Relaxed structures from a DFT study of CF4 adsorbed on bare NiAl(110)

They can include metastable forms and reference structures, such as a clean host or a free molecule. Learned potentials proposed many of the starting structures, and made any amorphous part.

A slab (Al32CF4Ni32), relaxed in r2SCAN+rVV10 with the first 32 atoms held:
69
Lattice="11.4299 0 0 -5.7149 8.0822 0 0 0 23" pbc="T T F"
Al 1.429 0 5
Al 4.286 0 5
Al 7.144 0 5
Al 10.001 0 5
Ni 0 2.021 5
Ni 2.857 2.021 5
Ni 5.715 2.021 5
Ni 8.572 2.021 5
Al -1.429 4.041 5
Al 1.429 4.041 5
Al 4.286 4.041 5
Al 7.144 4.041 5
Ni -2.857 6.062 5
Ni 0 6.062 5
Ni 2.857 6.062 5
Ni 5.715 6.062 5
Ni 0 0 7.021
Ni 2.857 0 7.021
Ni 5.715 0 7.021
Ni 8.572 0 7.021
Al -1.429 2.021 7.021
Al 1.429 2.021 7.021
Al 4.286 2.021 7.021
Al 7.144 2.021 7.021
Ni -2.857 4.041 7.021
Ni 0 4.041 7.021
Ni 2.857 4.041 7.021
Ni 5.715 4.041 7.021
Al -4.286 6.062 7.021
Al -1.429 6.062 7.021
Al 1.429 6.062 7.021
Al 4.286 6.062 7.021
Al 1.429 0 9.042
Al 4.286 0 9.043
Al 7.143 0 9.042
Al 10.001 0 9.041
Ni 0.001 2.021 9.012
Ni 2.857 2.021 9.014
Ni 5.715 2.021 9.014
Ni 8.572 2.021 9.013
Al -1.429 4.042 9.042
Al 1.429 4.041 9.042
Al 4.286 4.041 9.042
Al 7.144 4.041 9.042
Ni -2.857 6.062 9.014
Ni 0 6.062 9.014
Ni 2.857 6.062 9.013
Ni 5.716 6.061 9.013
Ni 2.856 0 10.947
Ni 5.716 0 10.947
Ni 8.574 0 10.945
Ni 11.428 0 10.946
Ni -2.858 4.041 10.946
Ni 0 4.041 10.947
Ni 2.857 4.041 10.947
Ni 5.715 4.041 10.947
Al -1.429 2.022 11.136
Al 1.428 2.021 11.142
Al 4.286 2.02 11.142
Al 7.144 2.02 11.143
Al -4.287 6.061 11.142
Al -1.429 6.062 11.142
Al 1.429 6.061 11.142
Al 4.286 6.06 11.137
F 9.726 1.386 14.555
F 3.452 7.377 14.569
F 5.541 7.939 14.55
C 10.053 0.18 14.999
F 10.062 0.188 16.322

A slab (Al32CF4Ni32), relaxed in r2SCAN+rVV10 with the first 32 atoms held:
69
Lattice="11.4299 0 0 -5.7149 8.0822 0 0 0 23" pbc="T T F"
Al 1.429 0 5
Al 4.286 0 5
Al 7.144 0 5
Al 10.001 0 5
Ni 0 2.021 5
Ni 2.857 2.021 5
Ni 5.715 2.021 5
Ni 8.572 2.021 5
Al -1.429 4.041 5
Al 1.429 4.041 5
Al 4.286 4.041 5
Al 7.144 4.041 5
Ni -2.857 6.062 5
Ni 0 6.062 5
Ni 2.857 6.062 5
Ni 5.715 6.062 5
Ni 0 0 7.021
Ni 2.857 0 7.021
Ni 5.715 0 7.021
Ni 8.572 0 7.021
Al -1.429 2.021 7.021
Al 1.429 2.021 7.021
Al 4.286 2.021 7.021
Al 7.144 2.021 7.021
Ni -2.857 4.041 7.021
Ni 0 4.041 7.021
Ni 2.857 4.041 7.021
Ni 5.715 4.041 7.021
Al -4.286 6.062 7.021
Al -1.429 6.062 7.021
Al 1.429 6.062 7.021
Al 4.286 6.062 7.021
Al 1.429 0 9.042
Al 4.286 0 9.042
Al 7.144 0.001 9.042
Al 10.001 0 9.042
Ni 0 2.021 9.013
Ni 2.858 2.021 9.013
Ni 5.715 2.021 9.014
Ni 8.573 2.021 9.015
Al -1.429 4.042 9.042
Al 1.429 4.041 9.041
Al 4.287 4.041 9.042
Al 7.144 4.041 9.042
Ni -2.857 6.062 9.015
Ni -0.001 6.062 9.013
Ni 2.858 6.062 9.013
Ni 5.715 6.062 9.014
Ni 0 0 10.947
Ni 2.858 0 10.947
Ni 5.715 0 10.947
Ni 8.573 0.001 10.947
Ni -2.856 4.042 10.947
Ni 0.001 4.041 10.946
Ni 2.856 4.041 10.945
Ni 5.715 4.042 10.946
Al -1.428 2.021 11.143
Al 1.429 2.02 11.138
Al 4.286 2.021 11.141
Al 7.144 2.021 11.142
Al -4.286 6.062 11.142
Al -1.428 6.062 11.143
Al 1.429 6.063 11.138
Al 4.286 6.062 11.141
F 3.098 4.024 14.513
F 1.183 3.02 14.593
F 1.272 5.182 14.59
C 1.87 4.075 15.006
F 1.924 4.075 16.328

A slab (Al32CF4Ni32), relaxed in r2SCAN+rVV10 with the first 32 atoms held:
69
Lattice="11.4299 0 0 -5.7149 8.0822 0 0 0 23" pbc="T T F"
Al 1.429 0 5
Al 4.286 0 5
Al 7.144 0 5
Al 10.001 0 5
Ni 0 2.021 5
Ni 2.857 2.021 5
Ni 5.715 2.021 5
Ni 8.572 2.021 5
Al -1.429 4.041 5
Al 1.429 4.041 5
Al 4.286 4.041 5
Al 7.144 4.041 5
Ni -2.857 6.062 5
Ni 0 6.062 5
Ni 2.857 6.062 5
Ni 5.715 6.062 5
Ni 0 0 7.021
Ni 2.857 0 7.021
Ni 5.715 0 7.021
Ni 8.572 0 7.021
Al -1.429 2.021 7.021
Al 1.429 2.021 7.021
Al 4.286 2.021 7.021
Al 7.144 2.021 7.021
Ni -2.857 4.041 7.021
Ni 0 4.041 7.021
Ni 2.857 4.041 7.021
Ni 5.715 4.041 7.021
Al -4.286 6.062 7.021
Al -1.429 6.062 7.021
Al 1.429 6.062 7.021
Al 4.286 6.062 7.021
Al 1.429 0 9.042
Al 4.286 0 9.042
Al 7.144 0.001 9.042
Al 10.001 0.001 9.042
Ni -0.001 2.021 9.013
Ni 2.857 2.021 9.012
Ni 5.716 2.021 9.013
Ni 8.572 2.021 9.015
Al -1.429 4.042 9.042
Al 1.428 4.042 9.041
Al 4.287 4.042 9.041
Al 7.144 4.042 9.042
Ni -2.857 6.062 9.015
Ni 0 6.063 9.014
Ni 2.857 6.062 9.013
Ni 5.715 6.062 9.013
Ni 0 0.001 10.947
Ni 2.858 0.001 10.946
Ni 5.715 0.001 10.947
Ni 8.572 0 10.947
Ni -2.857 4.042 10.947
Ni 0.001 4.041 10.946
Ni 2.858 4.041 10.944
Ni 5.714 4.042 10.946
Al -1.428 2.021 11.143
Al 1.429 2.021 11.138
Al 4.286 2.021 11.138
Al 7.143 2.021 11.143
Al -4.287 6.062 11.142
Al -1.428 6.062 11.143
Al 1.428 6.062 11.142
Al 4.286 6.062 11.141
F 1.859 2.717 14.597
F 4.022 2.694 14.584
F 2.96 4.58 14.584
C 2.949 3.333 15.029
F 2.957 3.337 16.352

A slab (Al32CF4Ni32), relaxed in rev-vdW-DF2 with the first 32 atoms held:
69
Lattice="11.5225 0 0 -5.7612 8.1476 0 0 0 23.1863" pbc="T T F"
Al 1.441 0 5.04
Al 4.321 0 5.04
Al 7.202 0 5.04
Al 10.082 0 5.04
Ni 0 2.037 5.04
Ni 2.88 2.037 5.04
Ni 5.761 2.037 5.04
Ni 8.641 2.037 5.04
Al -1.441 4.074 5.04
Al 1.441 4.074 5.04
Al 4.321 4.074 5.04
Al 7.202 4.074 5.04
Ni -2.88 6.111 5.04
Ni 0 6.111 5.04
Ni 2.88 6.111 5.04
Ni 5.761 6.111 5.04
Ni 0 0 7.078
Ni 2.88 0 7.078
Ni 5.761 0 7.078
Ni 8.641 0 7.078
Al -1.441 2.037 7.078
Al 1.441 2.037 7.078
Al 4.321 2.037 7.078
Al 7.202 2.037 7.078
Ni -2.88 4.074 7.078
Ni 0 4.074 7.078
Ni 2.88 4.074 7.078
Ni 5.761 4.074 7.078
Al -4.321 6.111 7.078
Al -1.441 6.111 7.078
Al 1.441 6.111 7.078
Al 4.321 6.111 7.078
Al 1.441 0 9.117
Al 4.321 0 9.118
Al 7.201 0 9.117
Al 10.082 0 9.116
Ni 0 2.037 9.081
Ni 2.881 2.037 9.083
Ni 5.761 2.037 9.083
Ni 8.641 2.038 9.082
Al -1.44 4.074 9.118
Al 1.44 4.074 9.118
Al 4.321 4.074 9.118
Al 7.202 4.074 9.118
Ni -2.881 6.111 9.083
Ni 0 6.111 9.083
Ni 2.88 6.111 9.082
Ni 5.762 6.111 9.081
Ni -0.001 0 11.037
Ni 2.88 0 11.04
Ni 5.762 0 11.04
Ni 8.643 0 11.038
Ni -2.881 4.074 11.04
Ni 0 4.074 11.04
Ni 2.88 4.074 11.04
Ni 5.761 4.074 11.04
Al -1.44 2.038 11.238
Al 1.44 2.037 11.242
Al 4.321 2.037 11.242
Al 7.202 2.037 11.243
Al -4.322 6.111 11.242
Al -1.44 6.111 11.242
Al 1.441 6.111 11.243
Al 4.321 6.11 11.239
F 9.87 1.246 14.782
F 3.901 7.221 14.804
F -5.636 8.127 14.776
C 10.399 0.103 15.232
F 10.411 0.116 16.567

A slab (Al32CF4Ni32), relaxed in vdW-DF2 with the first 32 atoms held:
69
Lattice="11.7522 0 0 -5.8761 8.3101 0 0 0 23.6486" pbc="T T F"
Al 1.469 0 5.141
Al 4.407 0 5.141
Al 7.346 0 5.141
Al 10.283 0 5.141
Ni 0 2.078 5.141
Ni 2.938 2.078 5.141
Ni 5.876 2.078 5.141
Ni 8.814 2.078 5.141
Al -1.469 4.155 5.141
Al 1.469 4.155 5.141
Al 4.407 4.155 5.141
Al 7.346 4.155 5.141
Ni -2.938 6.233 5.141
Ni 0 6.233 5.141
Ni 2.938 6.233 5.141
Ni 5.876 6.233 5.141
Ni 0 0 7.219
Ni 2.938 0 7.219
Ni 5.876 0 7.219
Ni 8.814 0 7.219
Al -1.469 2.078 7.219
Al 1.469 2.078 7.219
Al 4.407 2.078 7.219
Al 7.346 2.078 7.219
Ni -2.938 4.155 7.219
Ni 0 4.155 7.219
Ni 2.938 4.155 7.219
Ni 5.876 4.155 7.219
Al -4.407 6.233 7.219
Al -1.469 6.233 7.219
Al 1.469 6.233 7.219
Al 4.407 6.233 7.219
Al 1.47 0 9.311
Al 4.407 0 9.312
Al 7.344 0 9.311
Al 10.283 0 9.31
Ni 0.001 2.078 9.251
Ni 2.938 2.078 9.253
Ni 5.876 2.078 9.253
Ni 8.813 2.078 9.251
Al -1.469 4.156 9.312
Al 1.469 4.155 9.312
Al 4.407 4.155 9.312
Al 7.345 4.155 9.312
Ni -2.938 6.233 9.253
Ni 0 6.233 9.253
Ni 2.937 6.232 9.252
Ni 5.877 6.232 9.251
Ni -0.001 0 11.277
Ni 2.937 0 11.28
Ni 5.877 0 11.28
Ni 8.815 0 11.276
Ni -2.938 4.156 11.28
Ni 0 4.156 11.28
Ni 2.938 4.155 11.28
Ni 5.877 4.155 11.28
Al -1.469 2.079 11.469
Al 1.468 2.077 11.476
Al 4.407 2.078 11.476
Al 7.346 2.078 11.477
Al -4.408 6.233 11.476
Al -1.469 6.233 11.476
Al 1.47 6.233 11.476
Al 4.407 6.231 11.47
F 9.974 1.265 15.034
F 3.776 7.39 15.045
F 5.827 8.203 15.037
C 10.444 0.081 15.489
F 10.446 0.088 16.839
